Relaxed structures from a DFT study of interstitial O in amorphous In-Ga-Zn oxide (In:Ga:Zn = 2:1:1)

They can include metastable forms and reference structures, such as a clean host or a free molecule. Learned potentials proposed many of the starting structures, and made any amorphous part.

A periodic cell (Ga18In36O100Zn18, charge -2), relaxed in r2SCAN:
172
Lattice="13.0015 0 0 0 13.0015 0 0 0 13.0015" pbc="T T T"
O 3.345 1.723 0.014
O 12.065 6.31 0.04
Zn 7.166 2.881 0.112
In 2.821 3.652 0.225
O 0.743 4.111 0.288
O 7.786 6.233 0.409
Ga 2.269 12.226 0.357
O 6.695 1.013 0.522
In 1.103 6.336 0.537
O 9.566 8.748 0.642
O 3.79 10.782 0.557
O 11.179 11.383 0.605
In 9.427 12.577 0.632
Ga 7.823 8.074 0.677
In 3.733 8.676 0.659
O 5.633 4.022 0.786
Ga 9.188 5.148 0.915
O 3.103 5.583 0.951
O 5.294 7.394 0.987
Zn 4.792 1.213 1.125
O 1.789 8.233 1.123
O 11.37 3.549 1.359
Ga 10.022 2.359 1.499
O 1.056 11.156 1.467
O 8.486 3.525 1.596
O 12.065 8.618 1.742
In 12.517 12.637 1.824
O 3.196 12.988 1.811
Ga 0.739 9.421 1.982
O 10.582 0.696 2.183
In 10.425 9.936 2.169
O 2.399 3.267 2.338
O 7.251 8.664 2.321
In 0.194 3.54 2.386
O 10.015 5.943 2.355
O 8.853 11.387 2.352
Zn 7.002 0.72 2.586
O 6.043 12.057 2.647
O 0.94 5.677 2.679
In 4.138 11.318 2.685
O 0.381 1.342 2.804
O 5.523 2.014 2.812
In 6.16 4.011 2.845
Ga 2.851 5.044 2.794
Zn 7.072 10.502 2.771
Zn 2.42 1.406 2.877
Zn 11.296 7.255 2.909
O 4.063 9.134 2.943
In 5.573 7.59 3.121
O 4.615 5.513 3.34
O 11.613 11.316 3.448
O 7.409 5.492 3.595
Ga 9.197 5.248 3.839
O 0.884 9.338 3.827
O 8.376 1.09 3.865
O 9.99 8.686 3.867
In 9.812 12.464 4.03
O 10.011 3.674 4.315
O 3.302 1.069 4.504
O 3.422 11.337 4.641
Zn 5.082 1.673 4.745
O 12.934 3.425 4.684
O 2.433 4.755 4.684
In 0.951 6.406 4.679
O 11.878 6.541 4.691
O 6.568 10.011 4.71
In 12.767 1.186 4.845
Zn 8.469 9.543 4.77
Ga 12.868 10.59 4.783
In 2.834 9.388 4.865
O 0.699 12.247 4.885
O 5.917 3.521 5.047
Ga 9.36 2.114 5.057
O 2.683 7.365 5.147
O 10.791 0.93 5.232
O 5.857 7.284 5.191
Zn 11.483 4.555 5.347
In 4.414 4.984 5.442
O 9.335 6.131 5.521
Zn 7.35 6.203 5.519
O 8.798 11.4 5.51
Ga 2.468 12.747 5.462
Zn 6.765 11.777 5.629
In 10.59 7.961 5.838
O 5.879 0.421 6.016
O 11.807 9.72 6.043
O 1.337 1.379 6.184
In 1.519 3.538 6.253
O 1.466 10.077 6.497
O 3.607 3.295 6.615
O 8.668 8.697 6.58
In 6.052 8.856 6.606
O 8.679 2.394 6.709
Zn 6.953 3.308 6.661
O 1.009 5.876 6.778
O 3.96 9.079 6.767
O 7.345 5.199 7.217
In 2.871 7.135 7.243
O 11.277 4.607 7.27
O 4.508 5.864 7.298
O 3.019 12.556 7.348
O 6.684 10.709 7.373
In 8.919 10.457 7.695
In 9.345 5.496 7.778
In 4.982 0.659 7.862
O 10.707 7.15 7.902
In 12.874 10.299 7.854
In 2.983 10.503 7.979
O 0.437 2.855 8.116
O 12.667 12.468 8.053
In 1.321 0.836 8.215
O 6.456 2.275 8.237
In 12.659 6.02 8.333
O 9.427 12.332 8.316
In 8.313 1.087 8.371
Ga 3.802 3.654 8.382
O 6.035 8.068 8.641
O 10.918 10.106 8.719
O 2.389 4.78 8.797
In 6.074 6.013 8.807
O 3.462 1.788 8.857
In 11.47 3.215 8.898
Ga 11.105 12.675 9.008
O 10.479 1.449 9.119
O 12.88 7.963 9.117
O 6.468 12.771 9.111
O 2.882 7.655 9.226
Ga 6.305 10.924 9.222
Ga 11.067 8.381 9.327
O 1.401 10.354 9.347
O 9.578 4.12 9.389
O 5.2 4.207 9.44
O 4.491 10.498 9.466
O 8.039 6.274 9.724
O 7.904 10.004 9.662
Zn 1.21 3.559 9.891
O 12.548 4.731 10.033
Zn 4.609 8.413 9.976
Ga 6.394 2.882 10.086
O 1.226 1.392 10.303
Zn 8.087 8.12 10.317
O 8.022 1.72 10.399
In 3.075 5.79 10.501
In 1.396 8.644 10.583
Ga 8.695 4.903 10.798
O 10.097 7.951 10.776
O 11.702 12.592 10.809
O 5.01 6.507 10.915
In 3.304 1.43 10.983
O 5.378 1.677 11.031
Zn 9.871 1.788 11.073
O 2.775 3.732 11.145
O 11.761 2.434 11.342
O 7.147 4.068 11.436
O 5.928 11.313 11.423
In 6.825 0.226 11.462
Ga 12.858 0.939 11.451
O 1.619 6.786 11.548
O 3.499 9.118 11.532
Ga 4.134 10.896 11.526
O 2.965 12.333 11.588
O 12.702 9.346 11.743
Zn 7.71 10.369 11.704
Zn 12.088 11.089 11.9
O 8.52 12.025 11.915
O 7.199 8.604 12.034
In 11.942 4.352 12.249
O 9.849 4.794 12.221
In 11.227 8.094 12.561
In 5.792 5.794 12.723
O 9.431 1.564 12.929
O 0.549 0.186 12.972

A periodic cell (Ga18In36O100Zn18, charge -2), relaxed in HSE06:
172
Lattice="13.0015 0 0 0 13.0015 0 0 0 13.0015" pbc="T T T"
O 3.365 1.739 0.007
O 12.091 6.318 0.018
Zn 7.154 2.911 0.12
In 2.778 3.638 0.22
O 0.73 4.121 0.284
O 7.77 6.239 0.435
Ga 2.262 12.225 0.358
O 6.694 1.042 0.511
In 1.114 6.335 0.54
In 3.707 8.699 0.646
O 3.777 10.785 0.556
O 11.188 11.376 0.604
In 9.449 12.558 0.63
Ga 7.859 8.077 0.692
O 9.6 8.725 0.658
O 5.666 4.067 0.811
Ga 9.173 5.147 0.918
O 3.095 5.549 0.95
O 5.229 7.405 1.013
Zn 4.794 1.207 1.13
O 1.789 8.227 1.139
O 11.388 3.539 1.355
O 1.035 11.156 1.432
Ga 10.045 2.346 1.464
O 8.521 3.505 1.562
O 12.07 8.618 1.75
In 12.515 12.642 1.816
O 3.189 12.986 1.806
Ga 0.737 9.427 1.976
O 10.587 0.688 2.17
In 10.442 9.936 2.172
O 2.383 3.26 2.333
O 7.228 8.673 2.303
O 8.873 11.379 2.349
In 0.196 3.542 2.386
O 10.007 5.926 2.362
Zn 6.999 0.721 2.578
O 6.028 12.057 2.582
O 0.948 5.667 2.682
In 4.135 11.323 2.684
O 0.365 1.345 2.801
O 5.523 2.018 2.817
Ga 2.848 5.032 2.79
Zn 7.081 10.518 2.774
Zn 2.404 1.396 2.88
In 6.123 4.016 2.869
Zn 11.271 7.26 2.918
O 4.047 9.155 2.961
In 5.55 7.633 3.119
O 4.601 5.516 3.368
O 11.614 11.327 3.437
O 7.417 5.428 3.622
O 0.894 9.393 3.811
O 8.383 1.072 3.854
Ga 9.203 5.232 3.851
O 10.001 8.699 3.868
In 9.821 12.463 4.02
O 10.002 3.665 4.349
O 3.27 1.079 4.519
O 3.406 11.347 4.625
Zn 5.066 1.647 4.742
O 12.934 3.434 4.68
O 2.427 4.742 4.681
In 0.944 6.357 4.69
O 11.887 6.545 4.697
O 6.597 10.053 4.704
In 12.767 1.202 4.836
Zn 8.492 9.57 4.806
Ga 12.869 10.615 4.773
In 2.805 9.406 4.866
O 0.688 12.274 4.88
Ga 9.357 2.091 5.054
O 5.888 3.499 5.068
O 10.801 0.929 5.207
O 5.915 7.349 5.158
O 2.601 7.398 5.189
Zn 11.477 4.55 5.357
In 4.382 4.922 5.451
O 9.343 6.141 5.518
Zn 7.347 6.196 5.511
O 8.827 11.43 5.523
Ga 2.455 12.743 5.467
Zn 6.805 11.793 5.656
In 10.609 7.967 5.836
O 5.85 0.406 6.024
O 11.834 9.717 6.03
O 1.304 1.396 6.199
In 1.495 3.54 6.271
O 1.465 10.149 6.485
O 3.565 3.301 6.648
O 8.735 8.721 6.593
In 6.017 8.877 6.589
O 8.653 2.33 6.699
Zn 6.96 3.299 6.669
O 1.006 5.81 6.783
O 3.938 9.096 6.755
O 7.368 5.195 7.212
O 4.533 5.886 7.242
In 2.885 7.12 7.243
O 11.273 4.592 7.28
O 6.709 10.683 7.371
O 3.005 12.571 7.353
In 8.933 10.449 7.726
In 9.357 5.504 7.773
In 12.873 10.332 7.831
In 4.981 0.661 7.868
O 10.725 7.135 7.895
In 2.973 10.518 7.97
O 0.437 2.86 8.141
O 12.671 12.478 8.071
In 1.316 0.85 8.216
O 6.455 2.263 8.242
In 12.659 5.996 8.326
In 8.301 1.06 8.373
Ga 3.796 3.638 8.411
O 9.434 12.319 8.35
O 5.998 8.051 8.602
O 10.942 10.081 8.706
O 2.417 4.794 8.819
In 6.084 6.012 8.783
O 3.472 1.781 8.87
In 11.471 3.222 8.915
Ga 11.112 12.695 9.015
O 10.483 1.459 9.109
O 12.889 7.907 9.132
O 6.466 12.759 9.078
O 2.88 7.637 9.215
Ga 6.3 10.92 9.208
Ga 11.093 8.363 9.317
O 1.394 10.314 9.317
O 9.589 4.142 9.387
O 5.223 4.213 9.412
O 4.487 10.498 9.444
O 8.029 6.277 9.727
O 7.884 9.989 9.668
Zn 1.214 3.571 9.897
O 12.55 4.733 10.032
Zn 4.596 8.409 9.958
Ga 6.397 2.872 10.08
O 1.238 1.378 10.303
O 8.022 1.688 10.388
Zn 8.125 8.111 10.357
In 3.086 5.791 10.518
In 1.388 8.624 10.563
Ga 8.691 4.902 10.793
O 10.124 7.962 10.772
O 11.71 12.6 10.81
O 5.007 6.492 10.94
In 3.307 1.426 10.989
O 5.379 1.658 11.007
Zn 9.876 1.768 11.059
O 2.776 3.731 11.148
O 11.773 2.449 11.333
Ga 12.862 0.949 11.449
O 7.165 4.04 11.417
O 5.906 11.336 11.404
In 6.827 0.233 11.481
O 3.499 9.131 11.522
Ga 4.122 10.903 11.516
O 1.659 6.803 11.568
O 2.959 12.338 11.593
O 12.705 9.341 11.728
Zn 7.661 10.372 11.695
Zn 12.101 11.091 11.902
O 8.484 12.015 11.958
O 7.22 8.596 12.058
O 9.847 4.83 12.221
In 11.931 4.36 12.254
In 11.246 8.092 12.555
In 5.771 5.835 12.762
O 9.482 1.52 12.911
O 0.547 0.203 12.974
